Relaxed structures from a DFT study of the Si vacancy at the Si core of the basal 30° Shockley partial in SiC (P63mc)

They can include metastable forms and reference structures, such as a clean host or a free molecule. Learned potentials proposed many of the starting structures, and made any amorphous part.

The defect in the dipole's cell (C448Si447, charge -2), relaxed in r2SCAN:
895
Lattice="19.1785 -20.1684 -0.681 18.2296 20.1684 0.7312 0 0 12.3107" pbc="T T T"
C 20.726 -0.308 0.034
Si 17.154 0.311 0.046
C 15.399 -0.329 0.096
C 26.092 -0.266 0.06
Si 11.87 0.264 0.051
Si 27.765 0.489 0.117
C 17.272 -17.956 0.174
Si 20.831 -17.334 0.183
C 20.887 -15.443 0.24
Si 19.111 -14.809 0.25
C 20.899 -5.352 0.249
Si 19.111 -4.725 0.236
C 19.058 -2.831 0.169
C 24.448 -2.794 0.207
Si 15.495 -2.219 0.201
Si 20.832 -2.194 0.152
C 15.556 -15.43 0.274
C 19.142 -12.913 0.285
C 24.502 -12.929 0.31
Si 15.584 -12.287 0.321
Si 20.925 -12.29 0.287
C 15.594 -10.401 0.324
C 20.932 -10.4 0.301
Si 17.369 -9.771 0.302
Si 22.714 -9.763 0.322
C 17.363 -7.878 0.287
C 22.705 -7.865 0.317
Si 15.584 -7.26 0.301
Si 20.921 -7.241 0.287
C 15.563 -5.374 0.276
Si 13.784 -4.756 0.315
Si 24.478 -4.689 0.288
C 13.743 -2.862 0.28
Si 10.249 -2.319 0.338
Si 26.24 -2.142 0.257
C 13.809 -12.898 0.363
C 10.258 -10.391 0.431
C 26.288 -10.407 0.381
Si 12.036 -9.777 0.378
Si 28.07 -9.767 0.446
C 12.033 -7.892 0.359
Si 10.252 -7.288 0.42
Si 26.283 -7.21 0.39
C 10.248 -5.414 0.423
C 26.278 -5.309 0.359
C 28.065 -7.86 0.468
Si 8.478 -4.787 0.496
Si 29.883 -4.695 0.525
C 8.485 -2.907 0.534
C 31.667 -5.351 0.579
C 29.929 -2.814 0.566
Si 4.994 -2.223 0.645
Si 8.666 0.246 0.59
C 3.216 -2.845 0.657
Si 31.739 -2.185 0.657
C 5.071 -0.329 0.743
C 31.922 -0.297 0.775
Si 3.321 0.311 0.768
Si 35.414 0.322 0.816
Si 30.192 0.353 0.84
C 3.424 2.201 0.864
Si 7.049 2.786 0.933
Si 33.738 2.847 0.943
C 8.847 2.113 0.988
C 30.241 2.255 1.002
C 7.09 4.683 0.992
Si 5.302 5.337 0.958
Si 7.112 7.86 1.037
Si 10.7 5.296 1.121
Si 32.016 5.376 1.065
C 10.69 7.21 1.121
Si 28.484 2.933 1.235
C 28.505 4.824 1.164
C 26.712 7.293 1.244
Si 12.473 7.854 1.204
Si 28.489 7.896 1.179
C 12.464 9.753 1.212
Si 24.927 10.394 1.233
C 24.927 12.28 1.225
Si 12.467 12.927 1.238
C 12.499 4.683 1.261
C 23.184 4.752 1.343
Si 16.082 5.349 1.334
Si 26.722 5.4 1.273
C 16.053 7.246 1.286
C 21.384 7.264 1.318
Si 17.83 7.875 1.308
Si 23.158 7.891 1.295
C 17.817 9.766 1.293
C 23.149 9.776 1.269
Si 14.247 10.392 1.258
Si 19.597 10.398 1.294
C 14.25 12.291 1.274
C 19.6 12.293 1.298
Si 17.824 12.916 1.303
Si 23.157 12.906 1.27
C 17.847 14.806 1.33
C 23.171 14.791 1.298
Si 16.072 15.442 1.325
Si 21.406 15.43 1.331
C 14.343 2.189 1.431
C 19.711 2.215 1.448
C 24.999 2.249 1.36
Si 12.528 2.785 1.358
Si 17.927 2.835 1.441
Si 23.246 2.855 1.407
C 17.868 4.726 1.368
Si 21.414 5.368 1.358
C 16.125 17.336 1.38
Si 17.913 17.965 1.402
C 18 19.859 1.48
C 18.065 -0.321 1.588
C 23.38 -0.287 1.561
Si 14.457 0.298 1.609
Si 19.822 0.319 1.556
Si 25.178 0.353 1.608
C 19.93 -17.959 1.707
Si 18.163 -17.328 1.724
C 16.396 -2.845 1.739
C 21.737 -2.82 1.709
Si 18.157 -2.209 1.696
Si 23.523 -2.167 1.724
C 12.665 -0.352 1.699
C 18.216 -15.438 1.783
Si 16.444 -14.805 1.814
Si 21.791 -14.816 1.789
C 21.819 -12.918 1.823
Si 18.251 -12.289 1.83
Si 23.606 -12.294 1.846
C 18.261 -10.401 1.838
Si 20.039 -9.767 1.837
C 14.695 -7.879 1.849
C 20.031 -7.872 1.826
Si 18.25 -7.251 1.819
C 18.227 -5.364 1.786
C 23.58 -5.344 1.822
Si 16.445 -4.738 1.797
Si 21.789 -4.712 1.783
C 27.182 -2.748 1.837
Si 12.83 -2.235 1.811
C 16.473 -12.91 1.85
Si 12.922 -12.277 1.915
C 12.929 -10.395 1.908
C 23.61 -10.4 1.867
Si 14.702 -9.771 1.867
Si 25.393 -9.76 1.911
C 25.387 -7.854 1.918
Si 12.914 -7.267 1.886
Si 23.598 -7.23 1.861
C 12.895 -5.379 1.87
Si 11.114 -4.76 1.946
Si 27.176 -4.649 1.912
Si 9.364 -9.779 1.979
C 9.361 -7.899 1.965
Si 7.588 -7.279 2.024
Si 28.96 -7.218 2.025
C 7.596 -5.401 2.045
C 28.965 -5.321 2.034
C 11.067 -2.832 1.952
Si 5.836 -4.752 2.103
Si 32.568 -4.712 2.141
Si 7.663 -2.261 2.115
Si 28.989 -2.097 2.066
C 5.874 -2.857 2.159
C 32.617 -2.819 2.2
Si 2.341 -2.209 2.206
Si 34.413 -2.196 2.244
C 7.825 -0.369 2.193
C 29.145 -0.251 2.168
C 2.416 -0.314 2.284
C 34.511 -0.303 2.343
Si 0.66 0.319 2.302
Si 6.023 0.285 2.272
Si 32.74 0.335 2.363
C 6.124 2.173 2.439
Si 4.342 2.818 2.421
C 32.851 2.226 2.476
Si 31.09 2.866 2.549
C 4.394 4.711 2.481
Si 9.783 2.726 2.619
C 9.792 4.644 2.624
C 31.131 4.76 2.609
Si 8.001 5.308 2.556
C 8.008 7.219 2.581
Si 9.793 7.85 2.65
C 27.614 2.429 2.708
Si 29.362 5.411 2.704
C 29.379 7.299 2.71
C 9.786 9.753 2.675
Si 11.567 10.396 2.74
C 25.812 4.8 2.823
Si 13.399 5.329 2.802
C 13.376 7.23 2.76
C 24.038 7.288 2.833
Si 15.155 7.867 2.812
Si 25.818 7.895 2.787
C 15.142 9.76 2.805
C 20.485 9.771 2.833
C 25.815 9.777 2.764
Si 16.924 10.396 2.828
Si 22.263 10.4 2.813
C 11.566 12.3 2.762
C 16.927 12.293 2.838
C 22.265 12.291 2.812
Si 15.146 12.92 2.822
Si 20.493 12.914 2.837
C 15.17 14.811 2.848
C 11.609 2.135 2.9
Si 25.905 2.882 2.854
C 15.193 4.713 2.873
C 20.529 4.736 2.908
Si 18.752 5.359 2.9
Si 24.061 5.394 2.864
C 18.721 7.255 2.856
Si 20.496 7.882 2.853
C 20.512 14.802 2.864
Si 18.743 15.437 2.878
C 18.79 17.331 2.932
C 17.041 2.206 2.989
C 22.356 2.228 2.959
Si 15.246 2.823 2.959
Si 20.588 2.843 2.973
C 15.408 -0.334 3.141
C 20.704 -0.312 3.114
C 25.953 -0.29 3.107
Si 17.158 0.31 3.102
Si 22.467 0.327 3.08
C 19.051 -2.834 3.249
Si 20.823 -2.198 3.228
C 17.268 -17.954 3.252
Si 20.833 -17.333 3.259
C 20.888 -15.443 3.317
Si 19.112 -14.809 3.327
C 20.897 -5.355 3.327
Si 19.109 -4.727 3.315
C 13.744 -2.866 3.337
C 24.431 -2.82 3.287
Si 15.496 -2.222 3.265
Si 26.221 -2.054 3.302
Si 11.796 0.254 3.3
C 15.554 -15.43 3.352
C 13.808 -12.898 3.442
C 19.142 -12.913 3.363
C 24.5 -12.926 3.387
Si 15.583 -12.287 3.398
Si 20.925 -12.29 3.364
C 15.594 -10.401 3.399
C 20.932 -10.4 3.378
Si 17.37 -9.771 3.378
Si 22.714 -9.764 3.4
C 12.034 -7.891 3.436
C 17.363 -7.878 3.363
C 22.705 -7.867 3.396
Si 15.584 -7.26 3.378
Si 20.92 -7.243 3.364
C 15.564 -5.375 3.35
C 26.273 -5.312 3.44
Si 13.785 -4.758 3.388
Si 24.469 -4.691 3.365
C 10.257 -10.388 3.51
C 26.287 -10.407 3.459
Si 12.036 -9.776 3.454
Si 28.07 -9.766 3.523
C 28.064 -7.858 3.546
Si 10.252 -7.289 3.488
Si 26.281 -7.209 3.468
C 10.247 -5.416 3.494
Si 8.475 -4.793 3.585
Si 29.869 -4.668 3.596
C 8.474 -2.918 3.645
C 29.894 -2.763 3.639
Si 10.23 -2.318 3.599
C 31.655 -5.338 3.655
C 3.217 -2.844 3.728
Si 4.996 -2.223 3.714
Si 31.699 -2.158 3.728
C 5.08 -0.328 3.786
Si 3.325 0.311 3.825
Si 8.594 0.261 3.839
Si 29.908 0.399 3.829
C 31.757 -0.267 3.852
Si 35.408 0.324 3.89
C 3.427 2.201 3.939
Si 7.036 2.801 4.018
Si 33.732 2.848 4.018
Si 5.299 5.342 4.037
C 8.812 2.137 4.084
C 30.183 2.263 4.075
C 7.082 4.693 4.071
Si 32.014 5.376 4.141
Si 7.111 7.86 4.115
C 10.219 -0.507 4.161
Si 28.433 2.927 4.184
Si 10.702 5.296 4.196
C 10.691 7.21 4.198
C 12.505 4.687 4.332
C 28.488 4.828 4.269
Si 26.712 5.411 4.328
C 26.708 7.301 4.322
Si 12.473 7.854 4.282
Si 28.487 7.901 4.259
C 12.463 9.753 4.289
C 23.148 9.779 4.35
Si 14.245 10.395 4.336
Si 24.927 10.396 4.31
C 24.928 12.282 4.302
Si 12.462 12.935 4.314
Si 23.157 12.907 4.346
C 24.986 2.255 4.424
Si 12.541 2.795 4.43
C 17.866 4.725 4.447
C 23.178 4.756 4.419
Si 16.081 5.348 4.412
Si 21.41 5.37 4.434
C 16.052 7.245 4.364
C 21.382 7.266 4.396
Si 17.83 7.875 4.386
Si 23.155 7.895 4.37
C 17.816 9.766 4.371
Si 19.596 10.398 4.372
C 14.246 12.296 4.351
C 19.6 12.293 4.376
Si 17.823 12.917 4.381
C 17.846 14.806 4.407
C 23.171 14.792 4.371
Si 16.071 15.443 4.401
Si 21.406 15.431 4.406
Si 25.096 0.341 4.525
C 14.361 2.191 4.503
C 19.706 2.215 4.529
Si 17.923 2.833 4.52
Si 23.236 2.859 4.473
C 16.123 17.336 4.455
Si 17.911 17.966 4.479
Si 19.807 0.318 4.637
C 17.995 19.86 4.558
C 18.045 -0.32 4.671
C 23.323 -0.293 4.65
Si 14.543 0.297 4.672
C 19.932 -17.96 4.784
Si 18.162 -17.329 4.798
C 16.384 -2.842 4.818
C 21.724 -2.826 4.788
Si 18.148 -2.209 4.775
Si 23.502 -2.172 4.776
C 12.851 -0.367 4.756
C 18.217 -15.438 4.86
Si 16.443 -14.805 4.891
Si 21.788 -14.812 4.867
C 16.472 -12.909 4.928
C 21.818 -12.915 4.901
Si 18.251 -12.289 4.907
Si 23.606 -12.294 4.925
C 18.26 -10.401 4.916
C 23.609 -10.4 4.946
Si 14.707 -9.776 4.944
Si 20.039 -9.767 4.915
C 14.707 -7.891 4.927
C 20.03 -7.872 4.905
Si 18.248 -7.251 4.897
Si 23.596 -7.232 4.941
C 12.928 -5.418 4.948
C 18.223 -5.364 4.864
C 23.576 -5.347 4.905
Si 16.439 -4.737 4.876
Si 21.784 -4.716 4.861
C 27.18 -2.739 4.911
Si 12.876 -2.262 4.885
Si 12.923 -12.273 4.993
C 12.93 -10.392 4.986
Si 25.393 -9.76 4.989
C 9.364 -7.89 5.044
C 25.386 -7.854 4.997
Si 12.931 -7.287 4.963
Si 11.154 -4.839 5.02
Si 27.175 -4.646 4.981
C 11.168 -3.009 5.022
Si 9.366 -9.774 5.058
Si 7.587 -7.281 5.104
Si 28.96 -7.214 5.099
C 7.588 -5.406 5.126
C 28.965 -5.314 5.11
Si 5.826 -4.758 5.181
Si 32.566 -4.708 5.211
C 5.841 -2.87 5.238
Si 7.601 -2.253 5.197
Si 28.988 -2.125 5.182
C 32.614 -2.812 5.261
Si 2.348 -2.209 5.283
Si 34.41 -2.193 5.312
C 7.614 -0.359 5.293
C 2.434 -0.314 5.359
C 34.491 -0.299 5.399
C 29.115 -0.243 5.442
Si 0.667 0.318 5.376
Si 5.927 0.301 5.363
Si 32.713 0.339 5.403
C 6.1 2.187 5.519
C 32.834 2.227 5.544
Si 4.332 2.831 5.501
Si 31.071 2.863 5.605
C 4.388 4.719 5.559
Si 8.003 5.309 5.633
Si 9.802 2.739 5.687
C 9.798 4.651 5.701
C 31.125 4.757 5.684
C 8.009 7.22 5.659
Si 9.793 7.85 5.727
C 27.582 2.384 5.786
Si 29.367 5.425 5.77
C 13.375 7.228 5.838
C 29.382 7.308 5.791
C 9.787 9.753 5.752
C 25.815 9.781 5.843
Si 11.567 10.397 5.817
C 11.565 12.303 5.84
C 10.245 -0.516 5.901
Si 25.832 2.92 5.913
C 25.82 4.8 5.897
Si 13.397 5.326 5.883
Si 24.055 5.396 5.937
C 18.721 7.256 5.933
C 24.041 7.286 5.909
Si 15.155 7.866 5.889
Si 20.497 7.883 5.931
Si 25.82 7.9 5.863
C 15.142 9.76 5.882
C 20.485 9.771 5.911
Si 16.923 10.396 5.906
Si 22.263 10.401 5.892
C 16.926 12.293 5.915
C 22.266 12.293 5.89
Si 15.145 12.922 5.899
Si 20.493 12.915 5.915
C 15.168 14.813 5.924
C 20.514 14.803 5.942
C 11.64 2.153 5.96
C 22.358 2.23 6.041
Si 15.242 2.822 6.04
C 15.192 4.712 5.955
C 20.529 4.736 5.987
Si 18.752 5.359 5.978
Si 18.744 15.438 5.955
C 18.793 17.332 6.007
C 25.921 -0.291 6.105
Si 27.555 0.561 6.11
C 17.04 2.206 6.073
Si 20.587 2.844 6.053
C 20.697 -0.312 6.201
Si 11.871 0.264 6.207
Si 17.155 0.311 6.203
Si 22.451 0.331 6.155
C 17.264 -17.955 6.324
Si 20.832 -17.333 6.337
C 19.05 -2.835 6.327
Si 20.819 -2.198 6.305
C 15.4 -0.33 6.253
C 15.552 -15.432 6.428
C 20.888 -15.442 6.395
Si 19.112 -14.809 6.404
C 19.142 -12.913 6.44
Si 20.925 -12.29 6.442
C 17.363 -7.878 6.443
Si 20.919 -7.243 6.443
C 15.563 -5.374 6.432
C 20.895 -5.356 6.407
Si 19.107 -4.728 6.392
Si 24.469 -4.696 6.44
C 13.744 -2.862 6.436
C 24.423 -2.807 6.359
Si 15.496 -2.219 6.356
Si 26.2 -2.133 6.364
C 13.808 -12.901 6.519
C 24.502 -12.929 6.465
Si 15.584 -12.288 6.477
C 15.593 -10.401 6.48
C 20.932 -10.4 6.457
C 26.288 -10.406 6.537
Si 12.036 -9.776 6.533
Si 17.369 -9.771 6.457
Si 22.713 -9.763 6.479
C 12.033 -7.891 6.514
C 22.704 -7.867 6.476
Si 15.584 -7.26 6.457
Si 26.282 -7.208 6.545
C 26.275 -5.305 6.517
Si 13.784 -4.756 6.471
Si 10.25 -2.319 6.494
C 10.257 -10.389 6.589
Si 28.07 -9.765 6.6
C 28.065 -7.856 6.622
Si 10.252 -7.288 6.576
C 10.249 -5.413 6.579
C 31.665 -5.344 6.732
Si 8.478 -4.787 6.651
Si 29.882 -4.686 6.675
C 8.486 -2.907 6.689
C 29.926 -2.791 6.721
Si 8.666 0.246 6.745
C 3.216 -2.845 6.811
Si 4.994 -2.223 6.8
Si 31.735 -2.181 6.809
C 5.071 -0.328 6.897
C 31.864 -0.29 6.944
Si 3.321 0.312 6.921
Si 35.4 0.324 6.957
Si 30.119 0.352 6.991
C 3.424 2.202 7.019
C 8.848 2.113 7.143
Si 7.05 2.786 7.089
Si 33.727 2.845 7.088
C 7.09 4.683 7.147
Si 5.303 5.337 7.114
C 30.199 2.248 7.158
Si 32.012 5.373 7.215
Si 7.112 7.86 7.192
Si 28.472 2.967 7.296
C 28.491 4.828 7.33
Si 10.7 5.296 7.277
C 10.691 7.21 7.277
Si 28.489 7.9 7.337
C 12.499 4.683 7.416
Si 26.711 5.414 7.409
C 16.053 7.246 7.441
C 26.71 7.298 7.398
Si 12.473 7.854 7.359
Si 23.158 7.892 7.45
C 12.463 9.754 7.366
C 17.817 9.766 7.448
C 23.149 9.776 7.427
Si 14.246 10.393 7.413
Si 24.927 10.395 7.389
C 14.249 12.294 7.429
C 24.927 12.28 7.382
Si 12.466 12.931 7.391
Si 23.157 12.906 7.426
C 25.002 2.252 7.509
Si 12.528 2.785 7.514
C 17.868 4.726 7.525
C 23.185 4.753 7.498
Si 16.082 5.349 7.49
Si 21.412 5.369 7.513
C 21.385 7.264 7.474
Si 17.831 7.875 7.464
Si 19.596 10.398 7.45
C 19.6 12.293 7.453
Si 17.823 12.917 7.458
C 17.846 14.807 7.484
C 23.171 14.791 7.454
Si 16.071 15.444 7.476
Si 21.406 15.43 7.486
C 16.121 17.339 7.527
Si 25.081 0.351 7.643
C 14.343 2.189 7.587
C 19.712 2.216 7.61
Si 17.927 2.836 7.599
Si 23.233 2.859 7.556
Si 17.91 17.966 7.553
C 17.99 19.861 7.627
C 23.346 -0.299 7.727
Si 19.818 0.32 7.722
C 18.064 -0.321 7.753
Si 14.457 0.298 7.765
C 19.929 -17.959 7.859
Si 18.161 -17.328 7.873
C 18.216 -15.438 7.935
Si 21.791 -14.816 7.944
C 18.226 -5.364 7.943
Si 21.783 -4.716 7.939
C 16.396 -2.845 7.896
C 21.729 -2.824 7.867
Si 18.156 -2.209 7.855
Si 23.506 -2.181 7.864
C 12.665 -0.352 7.855
Si 16.444 -14.805 7.966
C 16.473 -12.911 8.004
C 21.819 -12.917 7.979
Si 18.251 -12.289 7.985
Si 23.606 -12.294 8.002
C 18.261 -10.401 7.994
C 23.61 -10.4 8.023
Si 14.701 -9.772 8.022
Si 20.039 -9.767 7.993
C 14.695 -7.88 8.005
C 20.031 -7.872 7.984
Si 12.913 -7.267 8.041
Si 18.249 -7.251 7.976
Si 23.597 -7.229 8.019
C 12.895 -5.379 8.026
C 23.579 -5.339 7.983
Si 16.444 -4.738 7.954
C 27.203 -2.724 7.983
Si 12.831 -2.235 7.967
Si 12.922 -12.279 8.07
C 12.927 -10.397 8.063
Si 9.364 -9.777 8.135
Si 25.393 -9.76 8.067
C 9.361 -7.898 8.12
C 25.387 -7.852 8.074
Si 11.114 -4.76 8.101
Si 27.185 -4.65 8.058
C 11.068 -2.832 8.108
Si 7.588 -7.279 8.18
Si 28.962 -7.22 8.178
C 7.596 -5.401 8.201
C 28.972 -5.319 8.189
Si 5.836 -4.752 8.258
Si 32.572 -4.716 8.293
C 5.873 -2.857 8.314
C 32.626 -2.822 8.348
Si 7.663 -2.261 8.271
Si 29.049 -2.155 8.268
C 7.825 -0.369 8.348
Si 2.341 -2.209 8.359
Si 34.422 -2.197 8.395
C 2.415 -0.314 8.435
Si 6.023 0.286 8.427
C 34.519 -0.304 8.488
Si 0.659 0.319 8.45
Si 32.756 0.333 8.509
Si 27.645 0.547 8.494
C 29.29 -0.294 8.552
C 6.124 2.173 8.594
C 32.846 2.223 8.624
Si 4.342 2.818 8.576
C 4.394 4.711 8.636
Si 31.089 2.862 8.698
Si 8.001 5.308 8.711
C 8.009 7.219 8.737
Si 9.782 2.726 8.775
C 9.792 4.644 8.779
C 31.128 4.752 8.763
Si 9.793 7.85 8.805
C 9.787 9.754 8.829
C 27.634 2.362 8.883
Si 29.366 5.403 8.862
C 13.376 7.23 8.915
C 29.377 7.29 8.869
Si 25.823 7.895 8.945
C 25.816 9.775 8.921
Si 11.568 10.395 8.895
C 11.567 12.301 8.917
Si 25.867 2.91 9.012
C 15.193 4.713 9.029
C 25.834 4.788 8.974
Si 13.399 5.329 8.957
Si 24.064 5.389 9.019
C 18.723 7.255 9.011
C 24.046 7.279 8.988
Si 15.156 7.867 8.967
Si 20.498 7.881 9.01
C 15.143 9.76 8.959
C 20.485 9.77 8.989
Si 16.924 10.395 8.983
Si 22.263 10.399 8.97
C 16.928 12.292 8.993
C 22.265 12.29 8.968
Si 15.148 12.919 8.977
Si 20.493 12.914 8.993
C 15.173 14.81 9.002
C 20.512 14.802 9.019
Si 18.743 15.437 9.032
C 11.608 2.135 9.055
C 17.041 2.206 9.146
C 22.372 2.228 9.123
Si 15.245 2.823 9.115
Si 20.592 2.843 9.134
C 20.534 4.735 9.066
Si 18.754 5.358 9.057
C 18.789 17.331 9.083
C 26.083 -0.246 9.205
C 15.407 -0.334 9.298
C 20.722 -0.309 9.285
Si 17.157 0.31 9.262
Si 22.485 0.334 9.254
C 17.273 -17.955 9.402
Si 20.832 -17.334 9.413
C 19.056 -2.832 9.408
C 24.453 -2.789 9.434
Si 15.496 -2.222 9.422
Si 20.827 -2.197 9.389
C 15.557 -15.43 9.504
C 20.888 -15.443 9.472
Si 19.111 -14.81 9.481
C 19.142 -12.914 9.518
C 24.5 -12.926 9.543
Si 20.925 -12.29 9.519
C 20.932 -10.399 9.534
Si 17.369 -9.771 9.534
C 17.363 -7.878 9.519
Si 15.584 -7.261 9.534
Si 20.92 -7.242 9.522
C 15.564 -5.375 9.507
C 20.897 -5.353 9.486
Si 13.785 -4.758 9.543
Si 19.109 -4.726 9.472
Si 24.48 -4.687 9.518
C 13.744 -2.866 9.493
Si 26.247 -2.118 9.458
Si 11.795 0.254 9.455
C 13.811 -12.9 9.594
Si 15.585 -12.288 9.552
C 15.594 -10.401 9.554
C 26.288 -10.407 9.614
Si 12.036 -9.777 9.609
Si 22.714 -9.763 9.556
C 12.033 -7.892 9.591
C 22.705 -7.865 9.553
Si 10.252 -7.289 9.644
Si 26.284 -7.209 9.622
C 10.247 -5.416 9.649
C 26.281 -5.303 9.591
C 10.256 -10.39 9.665
Si 28.07 -9.767 9.678
C 28.066 -7.859 9.7
Si 8.475 -4.792 9.74
C 31.669 -5.351 9.812
Si 29.888 -4.7 9.761
C 8.473 -2.918 9.8
C 29.938 -2.809 9.812
Si 10.229 -2.318 9.754
C 3.216 -2.844 9.883
Si 4.995 -2.223 9.869
Si 31.746 -2.184 9.897
C 5.079 -0.328 9.941
C 31.879 -0.293 10.041
Si 3.324 0.311 9.979
Si 8.593 0.261 9.995
Si 35.423 0.323 10.04
Si 30.122 0.353 10.097
C 3.426 2.2 10.093
C 8.812 2.137 10.239
C 30.226 2.238 10.247
Si 7.035 2.801 10.174
Si 33.74 2.848 10.169
C 7.082 4.693 10.226
Si 5.299 5.342 10.192
C 10.218 -0.507 10.316
Si 32.018 5.376 10.295
Si 7.111 7.86 10.27
Si 28.489 2.889 10.424
C 28.489 4.779 10.421
Si 10.702 5.296 10.351
C 10.691 7.21 10.353
Si 12.474 7.853 10.437
Si 28.489 7.9 10.415
C 12.464 9.753 10.444
C 12.505 4.687 10.487
Si 26.719 5.396 10.5
C 16.053 7.245 10.519
C 26.714 7.286 10.478
Si 17.83 7.875 10.542
Si 23.161 7.889 10.529
C 17.817 9.765 10.526
C 23.15 9.774 10.505
Si 14.247 10.391 10.491
Si 19.596 10.398 10.528
Si 24.928 10.395 10.466
C 14.251 12.291 10.507
C 19.6 12.292 10.531
C 24.927 12.28 10.458
Si 12.469 12.926 10.47
Si 17.824 12.916 10.536
Si 23.157 12.907 10.501
C 23.171 14.792 10.526
C 25.032 2.261 10.593
Si 12.54 2.795 10.585
Si 23.25 2.857 10.64
C 17.868 4.724 10.603
C 23.194 4.749 10.576
Si 16.081 5.347 10.567
Si 21.417 5.367 10.592
C 21.388 7.263 10.552
C 17.848 14.806 10.562
Si 16.074 15.441 10.556
Si 21.406 15.431 10.561
C 16.128 17.335 10.609
Si 17.915 17.965 10.633
C 14.359 2.191 10.659
C 19.71 2.215 10.685
Si 17.925 2.833 10.676
C 18.005 19.859 10.708
C 18.049 -0.318 10.828
C 23.429 -0.286 10.807
Si 14.54 0.297 10.827
Si 19.815 0.319 10.798
Si 25.204 0.38 10.753
C 19.933 -17.961 10.939
C 21.747 -2.815 10.942
Si 18.151 -2.207 10.932
Si 23.531 -2.172 10.948
C 12.849 -0.367 10.912
Si 18.164 -17.33 10.954
C 18.217 -15.439 11.015
Si 16.444 -14.805 11.047
Si 21.788 -14.812 11.023
C 18.223 -5.362 11.02
Si 16.44 -4.736 11.032
Si 21.791 -4.711 11.016
C 16.386 -2.841 10.974
Si 12.876 -2.262 11.041
C 16.472 -12.91 11.083
C 21.818 -12.916 11.056
Si 12.924 -12.276 11.145
Si 18.251 -12.289 11.063
Si 23.606 -12.295 11.08
C 12.93 -10.394 11.14
C 18.26 -10.401 11.071
C 23.61 -10.4 11.101
Si 14.707 -9.777 11.1
Si 20.039 -9.767 11.071
Si 25.394 -9.76 11.144
C 14.706 -7.892 11.082
C 20.03 -7.872 11.061
Si 12.93 -7.287 11.119
Si 18.248 -7.25 11.053
Si 23.599 -7.227 11.095
C 12.928 -5.418 11.103
C 23.585 -5.335 11.057
Si 27.185 -4.654 11.141
C 27.2 -2.731 11.069
Si 9.366 -9.775 11.213
C 9.364 -7.891 11.198
C 25.388 -7.852 11.15
Si 11.154 -4.839 11.176
C 11.168 -3.009 11.177
Si 7.587 -7.281 11.259
Si 28.961 -7.224 11.257
C 7.588 -5.406 11.281
C 28.969 -5.328 11.267
Si 5.826 -4.758 11.336
Si 29.037 -2.154 11.344
Si 32.575 -4.72 11.374
C 5.841 -2.87 11.393
C 32.634 -2.828 11.429
Si 7.6 -2.253 11.352
Si 2.348 -2.209 11.439
C 7.613 -0.359 11.448
Si 34.427 -2.198 11.474
C 2.435 -0.314 11.514
Si 0.669 0.317 11.533
Si 5.926 0.301 11.518
C 29.222 -0.277 11.583
C 34.543 -0.305 11.562
Si 32.791 0.335 11.58
C 6.1 2.187 11.675
C 32.863 2.226 11.701
Si 4.331 2.83 11.657
C 4.388 4.718 11.714
Si 9.801 2.739 11.842
Si 31.108 2.87 11.784
C 31.137 4.761 11.836
Si 8.003 5.309 11.788
C 8.009 7.219 11.814
C 9.798 4.651 11.856
Si 29.372 5.412 11.934
C 29.382 7.298 11.936
Si 9.793 7.849 11.883
C 9.787 9.753 11.907
C 27.636 2.295 12.01
Si 13.396 5.325 12.038
C 13.374 7.228 11.994
Si 15.155 7.865 12.045
Si 25.825 7.894 12.023
C 15.142 9.758 12.037
C 25.817 9.776 11.997
Si 11.568 10.394 11.973
Si 22.263 10.4 12.046
C 11.567 12.298 11.995
C 22.266 12.292 12.045
C 10.244 -0.516 12.056
C 11.639 2.153 12.115
Si 25.871 2.889 12.127
C 15.192 4.712 12.109
C 20.533 4.734 12.141
C 25.841 4.775 12.06
Si 18.754 5.358 12.133
Si 24.069 5.383 12.103
C 18.723 7.255 12.088
C 24.049 7.276 12.067
Si 20.498 7.881 12.087
C 20.485 9.77 12.066
Si 16.924 10.394 12.061
C 16.929 12.291 12.07
Si 15.149 12.917 12.055
Si 20.493 12.915 12.07
C 15.175 14.808 12.08
C 20.514 14.803 12.097
Si 18.744 15.437 12.111
C 17.038 2.206 12.226
C 22.371 2.229 12.193
Si 15.241 2.822 12.195
Si 20.595 2.842 12.207
C 18.793 17.332 12.164
Si 22.498 0.334 12.324
